Relaxed structures: WSeS on MoSeS

In the stack, the two sheets are strained by up to about 3% to share a cell.

The stack (Mo7S14Se14W7), relaxed in r2SCAN+rVV10:
42
Lattice="8.5691 0 0 -4.2845 7.4211 0 0 0 23.8187" pbc="T T F"
Se 3.672 0.707 7
Se 0.612 1.767 6.999
Se 6.121 2.827 6.999
Se 3.061 3.887 6.999
Se 0 4.947 6.999
Se -3.06 6.008 7
Se 2.449 7.068 6.999
Mo 0 0 8.694
Mo 5.508 1.06 8.693
Mo 2.449 2.121 8.693
Mo -0.612 3.179 8.693
Mo 4.897 4.241 8.693
Mo 1.836 5.301 8.693
Mo -1.225 6.361 8.693
S 3.672 0.709 10.219
S 0.616 1.766 10.215
S 6.121 2.823 10.218
S 3.063 3.89 10.215
S -0.003 4.946 10.209
S -3.062 6.006 10.219
S 2.446 7.07 10.218
S 5.207 0.879 13.585
S -0.306 1.939 13.59
S 2.758 2.992 13.589
S 5.818 4.058 13.586
S 0.312 5.118 13.595
S 3.372 6.175 13.588
S -2.137 7.239 13.585
W 0.31 0.17 15.117
W 3.371 1.229 15.118
W 6.43 2.291 15.119
W 0.922 3.35 15.119
W 3.982 4.41 15.118
W -1.526 5.471 15.118
W 1.535 6.532 15.119
Se 5.207 0.877 16.818
Se -0.302 1.937 16.819
Se 2.758 2.997 16.819
Se 5.818 4.058 16.819
Se 0.31 5.117 16.819
Se 3.371 6.177 16.819
Se -2.138 7.237 16.818
